Relaxed surfaces of ZrAgZn (P63/mmc)

Miller indices refer to the conventional cell with roughly a = 4.7 Å, c = 5.7 Å. A slab's termination, or an adsorbate's site, needn't be the most stable one. Unless it was free, the lattice is the bulk crystal's, which may come from another functional.

A (10-12) slab (8 Ag, 8 Zn and 8 Zr atoms), relaxed in RPBE:
24
Lattice="4.7065 0 0 0 10.0109 0 0 0 22.8861" pbc="T T F"
Zn 0 4.798 7.589
Ag 2.353 9.787 7.569
Zr 0 1.674 8.032
Zr 2.353 6.67 7.989
Ag 2.353 3.585 8.16
Zn 0 8.573 8.156
Zn 2.353 1.453 9.84
Ag 0 6.447 9.884
Zr 0 3.379 10.306
Zr 2.353 8.403 10.263
Zn 2.353 5.341 10.622
Ag 0 0.311 10.67
Ag 2.353 3.115 12.217
Zn 0 8.096 12.264
Zr 2.353 0.048 12.58
Zr 0 5.034 12.623
Zn 0 1.973 13.047
Ag 2.353 6.99 13.002
Zn 2.353 4.864 14.73
Ag 0 9.853 14.726
Zr 2.353 1.753 14.854
Zr 0 6.767 14.897
Ag 0 3.651 15.317
Zn 2.353 8.639 15.297

A (10-12) slab with C added as an adsorbate (16 Ag, 1 C, 16 Zn and 16 Zr atoms), relaxed in RPBE with the first 24 atoms held:
49
Lattice="9.4131 0 0 0 10.0109 0 0 0 22.8861" pbc="T T F"
Zn 0 4.798 6.339
Zn 4.707 4.798 6.339
Ag 2.353 9.787 6.319
Ag 7.06 9.787 6.319
Zr 2.353 6.67 6.739
Zr 7.06 6.67 6.739
Zr 0 1.674 6.782
Zr 4.707 1.674 6.782
Ag 2.353 3.585 6.91
Ag 7.06 3.585 6.91
Zn 0 8.573 6.906
Zn 4.707 8.573 6.906
Zn 2.353 1.453 8.59
Zn 7.06 1.453 8.59
Ag 0 6.447 8.634
Ag 4.707 6.447 8.634
Zr 2.353 8.403 9.013
Zr 7.06 8.403 9.013
Zr 0 3.379 9.056
Zr 4.707 3.379 9.056
Ag 0 0.311 9.42
Ag 4.707 0.311 9.42
Zn 2.353 5.341 9.372
Zn 7.06 5.341 9.372
Ag 7.06 3.118 10.952
Ag 2.354 3.168 10.979
Zn 4.721 8.11 11.037
Zn 9.4 8.11 11.037
Zr 2.354 0.073 11.329
Zr 7.06 0.054 11.301
Zr 4.733 5.058 11.358
Zr 9.388 5.057 11.358
Ag 2.354 7.008 11.691
Zn 0 1.986 11.77
Zn 4.709 1.987 11.77
Ag 7.061 7.003 11.801
Zn 7.062 4.912 13.498
Ag 4.725 9.898 13.473
Ag 9.396 9.897 13.473
Zr 2.355 1.796 13.57
Zr 7.061 1.754 13.577
Zn 2.355 4.813 13.6
Zr 0.2 6.859 13.792
Zr 4.509 6.86 13.792
Ag 4.745 3.664 14.006
Ag 9.38 3.664 14.006
C 2.355 6.837 14.117
Zn 7.06 8.661 14.079
Zn 2.354 8.889 14.113

A (10-12) slab with C added as an adsorbate (16 Ag, 1 C, 16 Zn and 16 Zr atoms), relaxed in RPBE with the first 24 atoms held:
49
Lattice="9.4131 0 0 0 10.0109 0 0 0 22.8861" pbc="T T F"
Zn 0 4.798 6.339
Zn 4.707 4.798 6.339
Ag 2.353 9.787 6.319
Ag 7.06 9.787 6.319
Zr 2.353 6.67 6.739
Zr 7.06 6.67 6.739
Zr 0 1.674 6.782
Zr 4.707 1.674 6.782
Ag 2.353 3.585 6.91
Ag 7.06 3.585 6.91
Zn 0 8.573 6.906
Zn 4.707 8.573 6.906
Zn 2.353 1.453 8.59
Zn 7.06 1.453 8.59
Ag 0 6.447 8.634
Ag 4.707 6.447 8.634
Zr 2.353 8.403 9.013
Zr 7.06 8.403 9.013
Zr 0 3.379 9.056
Zr 4.707 3.379 9.056
Ag 0 0.311 9.42
Ag 4.707 0.311 9.42
Zn 2.353 5.341 9.372
Zn 7.06 5.341 9.372
Ag 2.353 3.125 11.005
Ag 7.06 3.125 11.005
Zn 4.707 8.139 11.03
Zn 0 8.152 11.005
Zr 2.386 0.092 11.31
Zr 7.027 0.092 11.31
Zr 4.707 5.041 11.34
Zr 0 5.084 11.354
Ag 2.358 7.01 11.71
Ag 7.055 7.01 11.71
Zn 0 2.029 11.793
Zn 4.707 2.008 11.832
Ag 0 9.703 13.359
Zn 2.376 4.961 13.498
Zn 7.037 4.961 13.498
Ag 4.707 9.962 13.513
Zr 4.707 6.782 13.606
Zr 0 6.856 13.607
Zr 2.136 1.859 13.778
Zr 7.277 1.859 13.778
C 0 1.821 14.003
Zn 2.426 8.678 13.971
Zn 6.987 8.678 13.971
Ag 4.707 3.717 14.091
Ag 0 4.026 14.134

A (10-12) slab with O added as an adsorbate (16 Ag, 1 O, 16 Zn and 16 Zr atoms), relaxed in RPBE with the first 24 atoms held:
49
Lattice="9.4131 0 0 0 10.0109 0 0 0 22.8861" pbc="T T F"
Zn 0 4.798 6.339
Zn 4.707 4.798 6.339
Ag 2.353 9.787 6.319
Ag 7.06 9.787 6.319
Zr 2.353 6.67 6.739
Zr 7.06 6.67 6.739
Zr 0 1.674 6.782
Zr 4.707 1.674 6.782
Ag 2.353 3.585 6.91
Ag 7.06 3.585 6.91
Zn 0 8.573 6.906
Zn 4.707 8.573 6.906
Zn 2.353 1.453 8.59
Zn 7.06 1.453 8.59
Ag 0 6.447 8.634
Ag 4.707 6.447 8.634
Zr 2.353 8.403 9.013
Zr 7.06 8.403 9.013
Zr 0 3.379 9.056
Zr 4.707 3.379 9.056
Ag 0 0.311 9.42
Ag 4.707 0.311 9.42
Zn 2.353 5.341 9.372
Zn 7.06 5.341 9.372
Ag 2.353 3.072 10.873
Ag 7.06 3.135 10.977
Zn 4.719 8.12 11.075
Zn 9.401 8.12 11.075
Zr 2.353 0.009 11.344
Zr 7.06 0.064 11.32
Zr 4.722 5.079 11.403
Zr 9.398 5.079 11.403
Ag 2.353 6.961 11.601
Zn 4.711 2.004 11.801
Zn 9.408 2.004 11.801
Ag 7.06 6.99 11.769
Zn 2.353 4.681 13.153
Zr 2.353 1.845 13.542
Ag 4.752 9.862 13.464
Ag 9.367 9.862 13.464
Zr 7.06 1.766 13.595
Zn 7.06 5.169 13.735
Zr 0.462 6.901 13.869
Zr 4.244 6.901 13.869
Ag 4.766 3.752 14.028
Ag 9.354 3.752 14.028
Zn 7.06 8.496 14.053
Zn 2.353 9.18 14.351
O 2.353 7.1 14.737

A (10-12) slab with O added as an adsorbate (16 Ag, 1 O, 16 Zn and 16 Zr atoms), relaxed in RPBE with the first 24 atoms held:
49
Lattice="9.4131 0 0 0 10.0109 0 0 0 22.8861" pbc="T T F"
Zn 0 4.798 6.339
Zn 4.707 4.798 6.339
Ag 2.353 9.787 6.319
Ag 7.06 9.787 6.319
Zr 2.353 6.67 6.739
Zr 7.06 6.67 6.739
Zr 0 1.674 6.782
Zr 4.707 1.674 6.782
Ag 2.353 3.585 6.91
Ag 7.06 3.585 6.91
Zn 0 8.573 6.906
Zn 4.707 8.573 6.906
Zn 2.353 1.453 8.59
Zn 7.06 1.453 8.59
Ag 0 6.447 8.634
Ag 4.707 6.447 8.634
Zr 2.353 8.403 9.013
Zr 7.06 8.403 9.013
Zr 0 3.379 9.056
Zr 4.707 3.379 9.056
Ag 0 0.311 9.42
Ag 4.707 0.311 9.42
Zn 2.353 5.341 9.372
Zn 7.06 5.341 9.372
Zn 0 8.056 10.891
Ag 2.366 3.148 11.035
Ag 7.047 3.148 11.035
Zn 4.707 8.142 11.033
Zr 2.394 0.103 11.357
Zr 7.019 0.103 11.357
Zr 0 4.986 11.421
Zr 4.707 5.057 11.357
Zn 0 1.984 11.613
Ag 2.356 7.018 11.747
Ag 7.057 7.018 11.747
Zn 4.707 2.009 11.786
Ag 0 9.698 13.113
Zn 2.39 4.916 13.489
Zn 7.023 4.916 13.489
Zr 4.707 6.819 13.611
Zr 0 6.904 13.553
Ag 4.707 0.184 13.678
Zr 1.734 1.975 13.844
Zr 7.679 1.975 13.844
Ag 4.707 3.565 14.017
Zn 2.45 8.764 13.989
Zn 6.963 8.764 13.989
Ag 0 4.344 14.586
O 0 1.956 14.905

A (10-12) slab with O added as an adsorbate (16 Ag, 1 O, 16 Zn and 16 Zr atoms), relaxed in RPBE with the first 24 atoms held:
49
Lattice="9.4131 0 0 0 10.0109 0 0 0 22.8861" pbc="T T F"
Zn 0 4.798 6.339
Zn 4.707 4.798 6.339
Ag 2.353 9.787 6.319
Ag 7.06 9.787 6.319
Zr 2.353 6.67 6.739
Zr 7.06 6.67 6.739
Zr 0 1.674 6.782
Zr 4.707 1.674 6.782
Ag 2.353 3.585 6.91
Ag 7.06 3.585 6.91
Zn 0 8.573 6.906
Zn 4.707 8.573 6.906
Zn 2.353 1.453 8.59
Zn 7.06 1.453 8.59
Ag 0 6.447 8.634
Ag 4.707 6.447 8.634
Zr 2.353 8.403 9.013
Zr 7.06 8.403 9.013
Zr 0 3.379 9.056
Zr 4.707 3.379 9.056
Ag 0 0.311 9.42
Ag 4.707 0.311 9.42
Zn 2.353 5.341 9.372
Zn 7.06 5.341 9.372
Ag 2.353 3.092 10.979
Ag 7.06 3.137 10.976
Zn 0.008 8.112 10.995
Zn 4.699 8.112 10.995
Zr 2.353 0.056 11.337
Zr 7.06 0.067 11.324
Zr 0.015 5.053 11.339
Zr 4.691 5.053 11.339
Ag 2.353 6.985 11.713
Ag 7.06 6.999 11.725
Zn 0.001 2.001 11.817
Zn 4.706 2.001 11.817
Ag 0.014 9.838 13.41
Ag 4.692 9.838 13.41
Zn 7.06 4.887 13.45
Zn 2.353 4.955 13.522
Zr 7.06 1.737 13.598
Zr 4.731 6.788 13.614
Zr 9.389 6.788 13.614
Ag 4.727 3.734 14.025
Ag 9.393 3.734 14.025
Zn 2.353 8.597 14.018
Zn 7.06 8.657 14.026
Zr 2.353 1.805 14.109
O 2.353 1.653 15.867

A (10-12) slab (16 Ag, 16 Zn and 16 Zr atoms), relaxed in RPBE with the first 24 atoms held:
48
Lattice="9.4131 0 0 0 10.0109 0 0 0 22.8861" pbc="T T F"
Zn 0 4.798 6.339
Zn 4.707 4.798 6.339
Ag 2.353 9.787 6.319
Ag 7.06 9.787 6.319
Zr 2.353 6.67 6.739
Zr 7.06 6.67 6.739
Zr 0 1.674 6.782
Zr 4.707 1.674 6.782
Ag 2.353 3.585 6.91
Ag 7.06 3.585 6.91
Zn 0 8.573 6.906
Zn 4.707 8.573 6.906
Zn 2.353 1.453 8.59
Zn 7.06 1.453 8.59
Ag 0 6.447 8.634
Ag 4.707 6.447 8.634
Zr 2.353 8.403 9.013
Zr 7.06 8.403 9.013
Zr 0 3.379 9.056
Zr 4.707 3.379 9.056
Ag 0 0.311 9.42
Ag 4.707 0.311 9.42
Zn 2.353 5.341 9.372
Zn 7.06 5.341 9.372
Ag 2.353 3.12 10.968
Ag 7.06 3.118 10.966
Zn 0.001 8.106 11.016
Zn 4.705 8.106 11.016
Zr 2.353 0.06 11.318
Zr 7.06 0.059 11.32
Zr 4.711 5.046 11.361
Zr 9.409 5.046 11.361
Ag 2.353 7 11.747
Ag 7.06 7 11.746
Zn 4.708 1.982 11.799
Zn 9.412 1.982 11.799
Zn 2.353 4.87 13.467
Zn 7.06 4.884 13.487
Ag 4.708 9.854 13.467
Ag 9.412 9.854 13.467
Zr 2.353 1.754 13.602
Zr 7.06 1.758 13.604
Zr 0.004 6.772 13.639
Zr 4.702 6.772 13.638
Ag 4.709 3.664 14.046
Ag 9.411 3.664 14.046
Zn 2.353 8.653 14.037
Zn 7.06 8.65 14.049

A (11-20) slab (8 Ag, 8 Zn and 8 Zr atoms), relaxed in RPBE:
24
Lattice="5.8107 0 0 0 8.152 0 0 0 22.0598" pbc="T T F"
Ag 4.358 2.747 7.32
Ag 1.453 5.405 7.32
Zn 1.453 2.583 7.388
Zn 4.358 5.569 7.388
Zr 0 0 7.681
Zr 2.905 0 7.681
Zr 0 4.076 9.691
Zr 2.905 4.076 9.691
Zn 4.358 1.372 9.85
Zn 1.453 6.78 9.85
Ag 1.453 1.344 9.964
Ag 4.358 6.808 9.964
Ag 4.358 2.732 12.096
Ag 1.453 5.42 12.096
Zn 1.453 2.704 12.21
Zn 4.358 5.448 12.21
Zr 0 0 12.369
Zr 2.905 0 12.369
Zr 0 4.076 14.379
Zr 2.905 4.076 14.379
Ag 1.453 1.329 14.74
Zn 4.358 1.493 14.672
Zn 1.453 6.659 14.672
Ag 4.358 6.823 14.74

A (11-20) slab with C added as an adsorbate (8 Ag, 1 C, 8 Zn and 8 Zr atoms), relaxed in RPBE with the first 12 atoms held:
25
Lattice="5.8107 0 0 0 8.152 0 0 0 22.0598" pbc="T T F"
Zn 1.453 2.583 6.138
Ag 4.358 2.747 6.07
Ag 1.453 5.405 6.07
Zn 4.358 5.569 6.138
Zr 0 0 6.431
Zr 2.905 0 6.431
Zr 0 4.076 8.441
Zr 2.905 4.076 8.441
Zn 4.358 1.372 8.6
Zn 1.453 6.78 8.6
Ag 1.453 1.344 8.714
Ag 4.358 6.808 8.714
Zn 1.451 2.75 10.948
Ag 4.356 2.757 10.859
Ag 1.453 5.454 10.853
Zn 4.358 5.456 10.97
Zr 0.005 0.033 11.105
Zr 2.899 0.034 11.104
Zr 0.016 4.104 13.227
Zr 2.888 4.106 13.227
Ag 1.452 1.331 13.416
Zn 4.356 1.438 13.415
Zn 1.45 6.709 13.432
Ag 4.355 6.877 13.43
C 4.357 3.232 14.368

A (11-20) slab with C added as an adsorbate (8 Ag, 1 C, 8 Zn and 8 Zr atoms), relaxed in RPBE with the first 12 atoms held:
25
Lattice="5.8107 0 0 0 8.152 0 0 0 22.0598" pbc="T T F"
Zn 1.453 2.583 6.138
Ag 4.358 2.747 6.07
Ag 1.453 5.405 6.07
Zn 4.358 5.569 6.138
Zr 0 0 6.431
Zr 2.905 0 6.431
Zr 0 4.076 8.441
Zr 2.905 4.076 8.441
Zn 4.358 1.372 8.6
Zn 1.453 6.78 8.6
Ag 1.453 1.344 8.714
Ag 4.358 6.808 8.714
Ag 1.502 5.44 10.843
Zn 4.387 5.409 10.911
Zr 2.841 0 11.028
Zn 1.535 2.737 11.009
Ag 4.471 2.684 10.951
Zr 5.781 8.036 11.014
Zr 3.049 4.176 13.121
Zr 0.131 4.467 13.256
Ag 0.76 1.503 13.401
Zn 3.581 1.268 13.498
Zn 1.645 6.944 13.548
Ag 4.441 6.947 13.479
C 4.659 2.919 13.825
